Relaxed surfaces of K2ZnSe2 (Ibam)

Miller indices refer to the conventional cell with roughly a = 6.9 Å, b = 13.1 Å, c = 6.4 Å. A slab's termination, or an adsorbate's site, needn't be the most stable one. Unless it was free, the lattice is the bulk crystal's, which may come from another functional.

A (101) slab (12 K, 12 Se and 6 Zn atoms), relaxed in r2SCAN+rVV10:
30
Lattice="8.0529 0 0 -2.595 7.6233 0 0 0 27.963" pbc="T T F"
K 2.246 6.414 7.812
Se 2.244 0.672 7.893
Se 4.748 4.15 8.345
K -0.653 2.053 8.419
Zn 2.798 2.829 8.399
K -1.296 6.104 10.03
Se 1.353 4.071 10.071
Zn 3.683 4.941 10.422
Se 3.725 7.429 10.687
K 3.602 1.535 11.076
K -0.528 2.428 12.411
Se 4.764 4.253 12.558
Zn 4.861 6.73 12.781
K 1.735 5.572 13.073
Se -0.885 7.559 13.164
Se 6.343 0.064 14.799
K 3.723 2.052 14.89
Zn 0.596 0.893 15.182
Se 0.693 3.37 15.405
K 5.986 5.195 15.552
K 1.856 6.088 16.887
Se 1.732 0.194 17.277
Zn 1.775 2.682 17.541
K 6.754 1.52 17.933
Se 4.104 3.552 17.892
K 6.111 5.57 19.544
Se 0.71 3.473 19.618
Zn 2.66 4.794 19.564
Se 3.214 6.951 20.07
K 3.211 1.21 20.152

A (011) slab (12 K, 12 Se and 6 Zn atoms), relaxed in r2SCAN+rVV10:
30
Lattice="6.8505 0 0 -3.4253 7.2881 0 0 0 31.6042" pbc="T T F"
Se 1.298 2.649 7.768
K 4.681 3.047 7.781
Zn 0.42 0.834 8.841
K 1.149 5.559 9.127
Se -2.202 5.942 9.416
Se 5.493 1.168 10.551
K 2.349 1.778 11.006
Zn 3.383 6.543 11.459
K -1.215 4.151 12.056
Se 2.033 4.667 12.373
Se -2.136 7.119 13.495
K 4.616 0.277 13.755
Zn 3.412 5.183 14.365
K 1.18 2.781 15.005
Se 4.727 3.233 15.172
Se 2.124 5.722 16.432
K -1.18 6.173 16.599
Zn 3.438 3.772 17.239
K 5.66 1.39 17.85
Se 2.136 1.836 18.109
Se 4.817 4.288 19.231
K 1.215 4.803 19.548
Zn 3.467 2.412 20.145
K -2.349 7.176 20.598
Se 4.783 0.498 21.053
Se 2.202 3.013 22.188
K -1.149 3.396 22.477
Zn 3.005 0.832 22.763
K 2.17 5.908 23.823
Se -1.298 6.305 23.836

A (211) slab (16 K, 16 Se and 8 Zn atoms), relaxed in r2SCAN+rVV10:
40
Lattice="8.0529 0 0 -0.051 12.1158 0 0 0 26.0354" pbc="T T F"
Se 1.683 11.648 7.847
K 6.248 5.398 7.989
Zn 7.665 10.618 8.244
Se 7.089 8.377 8.538
K 3.721 1.983 8.592
Se 0.781 3.63 8.575
K 4.294 9.951 8.692
Zn 0.602 1.256 9.177
K 1.754 6.767 9.264
Se 6.38 0.251 9.408
Se 4.243 4.783 10.574
Zn 1.921 3.797 10.733
K 0.579 10.554 11.182
Se 1.832 1.446 11.498
K 6.852 2.87 11.487
K 6.301 7.31 11.543
Se 3.251 8.761 11.611
Zn 3.207 6.352 12.228
K 4.515 11.827 12.192
Se 0.892 5.457 12.295
Se 6.74 9.793 13.74
K 3.117 3.423 13.843
Zn 4.425 8.898 13.807
Se 4.381 6.489 14.424
K 0.831 0.264 14.548
Se 5.851 1.689 14.537
K 1.331 7.94 14.492
K 7.053 4.696 14.853
Zn 5.711 11.453 15.302
Se 3.389 10.467 15.462
Se 1.303 2.884 16.628
K 5.878 8.483 16.771
Zn 7.081 1.878 16.859
K 3.338 5.3 17.344
K 3.962 1.152 17.443
Se 0.543 6.874 17.498
Se 6.851 11.62 17.461
Zn 8.019 4.632 17.792
K 1.384 9.852 18.047
Se 5.949 3.602 18.188

A (312) slab (24 K, 24 Se and 12 Zn atoms), relaxed in r2SCAN+rVV10:
60
Lattice="8.0529 0 0 -2.6461 19.373 0 0 0 26.1542" pbc="T T F"
K 3.762 12.823 7.779
K 1.253 9.339 7.858
Se 6.508 11.131 7.852
Se 3.892 7.711 8.409
Zn 5.792 8.976 8.567
Se -0.958 19.06 8.632
Se 4.473 15.715 8.775
Zn 5.022 17.991 8.846
K -0.785 14.13 9.211
K 1.673 17.28 9.165
K 6.033 5.53 9.57
K 3.664 2.046 9.722
Se 0.632 3.613 10.073
Zn -0.583 10.924 10.13
Zn 0.548 1.186 10.224
Se 1.71 11.921 10.193
Se 6.332 0.12 10.299
Se -0.669 8.449 10.433
K 2.038 6.485 10.859
K 4.158 9.85 11.05
K 3.716 14.237 11.583
K -2.042 17.449 11.699
Se 6.364 12.233 11.932
Se 0.648 15.63 11.894
Se 4.216 4.325 12.129
Zn 0.628 13.149 12.077
Zn 1.868 3.446 12.189
Se 1.812 0.98 12.521
K 6.827 2.452 12.785
K 1.913 18.578 12.955
K 0.529 9.95 13.199
K 6.314 6.703 13.369
Se 3.276 8.174 13.633
Se 0.872 4.83 14.025
Zn 3.22 5.709 13.965
Zn 1.814 15.378 14.078
Se 4.131 16.295 14.223
Se 1.793 12.897 14.26
K 4.484 11.079 14.456
K -1.274 14.291 14.571
K -1.716 18.677 15.104
K 3.05 2.67 15.295
Se 5.757 0.706 15.721
Zn 4.54 7.968 15.93
Se 6.809 9.034 15.855
Se 0.732 16.607 15.962
Zn 3.025 17.604 16.025
Se 4.456 5.542 16.081
K 1.424 7.108 16.432
K 7.108 3.625 16.584
K 3.226 14.398 16.944
K 0.769 11.248 16.989
Zn 5.473 10.537 17.308
Se 6.022 12.813 17.379
Se 3.4 9.468 17.522
Zn 7.349 0.179 17.588
Se 1.196 1.443 17.745
Se 3.987 17.396 18.302
K 1.189 19.189 18.296
K -1.32 15.705 18.375

A (053) slab (28 K, 28 Se and 14 Zn atoms), relaxed in r2SCAN+rVV10:
70
Lattice="6.8505 0 0 -3.4253 25.3366 0 0 0 27.0561" pbc="T T F"
Se 5.648 1.078 7.828
K 2.247 1.47 7.893
K -0.92 21.906 8.212
Se 2.404 22.118 8.418
Zn 3.109 24.383 8.403
Se 1.164 17.311 8.652
K -2.278 17.677 8.861
K 4.36 12.794 9.047
Zn 0.311 15.271 9.246
Se 1.037 13.011 9.256
Se 2.178 8.2 9.404
K 5.634 8.545 9.645
K 5.722 3.624 9.775
Se 2.227 3.928 10.102
Zn 3.023 6.182 10.061
Se -1.935 24.349 10.155
Zn 3.583 22.266 10.572
K 1.37 19.791 10.658
K 1.195 24.846 10.723
Se -1.472 15.216 11.021
Se -1.931 20.209 11.011
Zn -0.147 13.124 11.41
K 2.051 10.642 11.474
K 2.243 15.683 11.565
Se 4.762 6.11 11.843
Se -1.49 11.067 11.829
K 1.235 1.566 12.264
Zn 3.456 4.03 12.251
K 1.053 6.569 12.358
Se 2.257 22.36 12.679
Se 4.799 2.002 12.752
K -1.102 17.802 13.114
Zn 3.581 20.298 13.116
K -1.065 22.76 13.088
Se 1.187 13.205 13.51
Se 2.238 18.241 13.547
Zn -0.156 11.149 13.94
K 4.527 13.644 13.942
K 4.49 8.687 13.968
Se 2.051 4.108 14.304
Se 1.168 9.086 14.377
K 2.372 24.878 14.698
Zn 3.395 2.08 14.805
K 5.616 4.544 14.792
Se 2.088 0 15.213
Se -1.935 20.379 15.227
K 1.182 15.764 15.491
Zn 3.572 18.322 15.647
K 1.374 20.804 15.583
Se -1.494 11.238 16.046
Se -1.953 16.231 16.035
K 2.231 6.6 16.333
K 2.056 11.656 16.398
Zn -0.158 9.181 16.484
Se 5.36 7.098 16.901
Se 4.624 2.183 16.954
Zn 0.402 25.265 16.995
K 1.129 2.486 17.281
K -2.209 22.902 17.412
Se 1.248 23.247 17.652
Zn 3.114 16.175 17.81
Se 2.388 18.436 17.8
K -0.934 18.652 18.009
K -1.147 13.77 18.195
Se 2.262 14.135 18.404
Se 1.021 9.328 18.638
Zn 0.316 7.064 18.653
K 4.346 9.541 18.844
K 4.604 4.64 19.163
Se 1.203 5.033 19.228

A (121) slab (12 K, 12 Se and 6 Zn atoms), relaxed in r2SCAN+rVV10:
30
Lattice="8.0529 0 0 0.3698 9.3684 0 0 0 26.6881" pbc="T T F"
K 4.47 0.686 8.031
K 0.971 7.577 8.218
Se 7.459 1.111 8.961
Zn 6.467 3.231 9.067
Se 4.06 3.481 9.434
Se 7.307 5.376 9.679
Se 3.7 7.704 9.885
Zn 4.941 5.608 10.334
K 1.96 1.284 11.007
K 6.719 8.286 11.313
K 1.888 5.072 11.509
K 6.03 2.829 12.14
Zn 3.597 7.836 12.367
Se 4.783 5.734 12.906
Se 1.295 8.066 13.245
Se 4.265 0.462 13.443
Se 0.777 2.794 13.782
Zn 1.963 0.692 14.321
K 7.582 5.699 14.548
K 3.672 3.456 15.179
K 6.894 0.242 15.375
K 3.6 7.244 15.681
Zn 0.619 2.92 16.354
Se 1.86 0.824 16.803
Se 6.305 3.151 17.009
Se 1.5 5.047 17.254
Zn 7.145 5.297 17.622
Se 6.154 7.417 17.727
K 4.589 0.951 18.47
K 1.09 7.842 18.657
